Relaxed surfaces of LaZnGeH (P3m1)

Miller indices refer to the conventional cell with roughly a = 4.2 Å, c = 4.3 Å. A slab's termination, or an adsorbate's site, needn't be the most stable one. Unless it was free, the lattice is the bulk crystal's, which may come from another functional.

A (10-11) slab (6 Ge, 6 H, 6 La and 6 Zn atoms), relaxed in r2SCAN+rVV10 with the first 8 atoms held:
24
Lattice="4.2423 0 0 2.1211 5.7589 0 0 0 30.9549" pbc="T T F"
Zn 4.242 2.071 13.478
La 2.121 4.463 13.87
Ge 2.121 1.083 14.251
H 4.242 3.482 14.647
Zn 4.242 5.486 16.308
La 4.242 2.119 16.699
Ge 2.121 4.499 17.08
H 2.121 1.138 17.477
Zn 2.121 0.939 7.893
La 4.242 3.299 8.315
Ge 2.121 5.683 8.398
H 2.121 2.411 8.92
Zn 2.121 4.397 10.595
La 2.121 1.034 11.094
Ge 4.242 3.424 11.407
H 4.242 0.052 11.734
Zn 2.121 3.121 19.132
La 4.242 5.534 19.544
Ge 4.242 2.117 19.931
H 2.121 4.5 20.272
Zn 4.242 0.787 22.244
La 2.121 3.187 22.294
Ge 4.242 5.41 22.639
H 4.242 2.267 23.09

A (11-20) slab (7 Ge, 7 H, 7 La and 7 Zn atoms), relaxed in r2SCAN+rVV10:
28
Lattice="4.4348 0 0 0 7.3478 0 0 0 28.3668" pbc="T T F"
H 2.332 6.024 6.698
Ge 2.268 2.318 7.715
Zn 2.32 4.726 7.733
La 0.133 0.11 7.812
H 4.304 1.112 9.927
Zn 2.403 1.174 9.914
Ge 2.23 6.025 9.861
La 0.108 3.533 9.976
Zn 2.433 4.825 12.034
H 4.287 4.814 12.044
Ge 2.2 2.358 12.067
La 0.11 7.255 12.057
Zn 2.448 1.131 14.183
H 4.289 1.13 14.183
La 0.101 3.589 14.183
Ge 2.197 6.028 14.183
Ge 2.2 2.358 16.3
Zn 2.433 4.825 16.333
H 4.287 4.814 16.322
La 0.11 7.255 16.31
H 4.304 1.112 18.44
La 0.108 3.533 18.391
Zn 2.403 1.174 18.453
Ge 2.23 6.025 18.506
La 0.133 0.11 20.554
Zn 2.32 4.726 20.634
Ge 2.268 2.318 20.651
H 2.332 6.024 21.669

A (10-12) slab (14 Ge, 14 H, 14 La and 14 Zn atoms), relaxed in r2SCAN+rVV10 with the first 20 atoms held:
56
Lattice="8.4846 0 0 0 8.5824 0 0 0 28.5993" pbc="T T F"
Ge 0 1.251 12.021
Ge 4.242 1.251 12.021
La 0 4.567 12.775
La 4.242 4.567 12.775
H 2.121 3.385 13.186
H 6.363 3.385 13.186
Zn 0 7.875 13.515
Zn 4.242 7.875 13.515
Ge 2.121 6.688 13.919
Ge 6.363 6.688 13.919
La 2.121 1.422 14.673
La 6.363 1.422 14.673
H 0 0.239 15.084
H 4.242 0.239 15.084
Zn 2.121 4.729 15.414
Zn 6.363 4.729 15.414
Ge 0 3.543 15.818
Ge 4.242 3.543 15.818
La 0 6.859 16.572
La 4.242 6.859 16.572
H 2.121 1.829 7.762
H 6.363 1.829 7.762
Zn 2.121 0.129 7.876
Zn 6.363 0.129 7.876
Ge 0 7.826 8.516
Ge 4.242 7.826 8.516
La 0 2.297 9.011
La 4.242 2.297 9.011
Zn 0 5.606 9.614
Zn 4.242 5.606 9.614
Ge 2.121 4.378 10.032
Ge 6.363 4.378 10.032
La 2.121 7.61 10.929
La 6.363 7.61 10.929
H 0 6.478 11.325
H 4.242 6.478 11.325
Zn 2.121 2.47 11.626
Zn 6.363 2.47 11.626
H 2.121 5.696 17.074
H 6.363 5.696 17.074
Zn 0 1.605 17.265
Zn 4.242 1.605 17.265
Ge 2.121 0.405 17.753
Ge 6.363 0.405 17.753
La 2.121 3.717 18.595
La 6.363 3.717 18.595
H 0 2.514 18.951
H 4.242 2.514 18.951
Zn 2.121 6.835 19.007
Zn 6.363 6.835 19.007
Ge 0 5.896 19.738
Ge 4.242 5.896 19.738
La 0 0.486 20.139
La 4.242 0.486 20.139
H 2.121 1.693 20.56
H 6.363 1.693 20.56

A (20-21) slab (7 Ge, 7 H, 7 La and 7 Zn atoms), relaxed in r2SCAN+rVV10 with the first 10 atoms held:
28
Lattice="4.2423 0 0 2.1211 9.6004 0 0 0 27.1889" pbc="T T F"
H 4.242 1.954 11.915
Ge 4.242 9.146 12.243
La 2.121 6.76 12.58
Zn 4.242 4.359 12.911
H 4.242 6.052 13.613
Ge 2.121 3.643 13.94
La 4.242 1.257 14.278
Zn 4.242 8.456 14.609
H 2.121 0.549 15.31
Ge 2.121 7.74 15.638
Zn 2.121 1.822 8.185
H 2.121 6.777 8.374
H 2.121 3.537 8.563
Ge 4.242 0.724 8.712
La 4.242 8.156 9.23
Zn 2.121 5.372 9.295
Ge 4.242 5.275 10.587
La 2.121 2.734 10.975
Zn 4.242 0.285 11.176
La 4.242 5.37 15.99
Zn 2.121 2.869 16.296
H 2.121 4.605 16.926
Ge 4.242 2.219 17.486
La 4.242 9.405 17.603
Zn 2.121 7.119 18.217
H 2.121 8.78 18.611
Ge 4.242 6.159 19.035
La 2.121 4.1 19.139

A (11-22) slab (7 Ge, 7 H, 7 La and 7 Zn atoms), relaxed in r2SCAN+rVV10 with the first 12 atoms held:
28
Lattice="6.1371 0 0 0 7.3478 0 0 0 25.1028" pbc="T T F"
H 0.062 4.899 10.886
Ge 3.216 6.123 10.967
La 0.25 0 11.065
Zn 3.409 1.225 11.152
H 4.733 1.225 12.418
Ge 1.75 2.449 12.5
La 4.921 3.674 12.597
Zn 1.943 4.899 12.684
H 3.267 4.899 13.951
Ge 0.284 6.123 14.032
La 3.454 0 14.13
Zn 0.477 1.225 14.217
H 1.611 1.959 7.781
Ge 0.3 6.203 8.014
Zn 0.153 1.211 8.098
La 3.183 7.294 8.058
H 3.312 4.994 8.161
Zn 4.721 4.897 9.262
Ge 4.725 2.439 9.462
La 1.656 3.839 9.464
Ge 5.045 2.448 15.667
La 1.995 3.827 15.719
Zn 5.119 4.909 15.941
H 0.35 5.007 17.008
Zn 3.504 1.22 17.078
Ge 3.336 6.199 17.131
La 0.476 7.31 17.146
H 2.055 1.967 17.435
